Relaxed surfaces of Hf6SnO13 (P-1)

Miller indices refer to the conventional cell with roughly a = 5.1 Å, b = 5.2 Å, c = 19.2 Å, alpha = 83.6°, beta = 83.1°, gamma = 90.0°. A slab's termination, or an adsorbate's site, needn't be the most stable one. Unless it was free, the lattice is the bulk crystal's, which may come from another functional.

A (001) slab (12 Hf, 26 O and 2 Sn atoms), relaxed in r2SCAN:
40
Lattice="5.0802 0 0 0.0551 5.2074 0 0 0 33.2599" pbc="T T F"
Sn 0.176 2.766 7.743
O 3.89 3.906 8.763
O 4.303 1.33 8.956
O 1.234 3.5 9.428
Hf 2.935 2.506 9.983
Hf 5.071 5.025 10.2
O 1.671 0.92 10.484
O 3.532 3.932 11.326
O 3.973 1.394 11.556
O 0.77 4.353 12.118
Hf 2.377 0.286 12.457
Hf 4.64 2.902 12.933
O 1.254 1.793 13.203
O 3.077 4.044 13.898
O 3.558 1.356 14.145
O 0.318 3.585 14.798
Hf 2.014 2.468 15.109
Hf 4.232 5.083 15.536
O 0.812 0.975 15.826
O 2.664 3.956 16.506
O 3.118 1.436 16.754
O 4.969 4.417 17.433
Hf 1.549 0.309 17.724
Hf 3.768 2.924 18.151
O 0.383 1.807 18.462
O 2.224 4.036 19.115
O 2.704 1.348 19.362
O 4.527 3.599 20.057
Hf 1.141 2.49 20.327
Hf 3.404 5.106 20.803
O 5.012 1.038 21.142
O 1.809 3.998 21.704
O 2.25 1.46 21.933
O 4.11 4.471 22.776
Hf 0.711 0.367 23.059
Hf 2.846 2.886 23.277
O 4.548 1.892 23.832
O 1.478 4.061 24.304
O 1.892 1.486 24.497
Sn 0.525 2.625 25.517
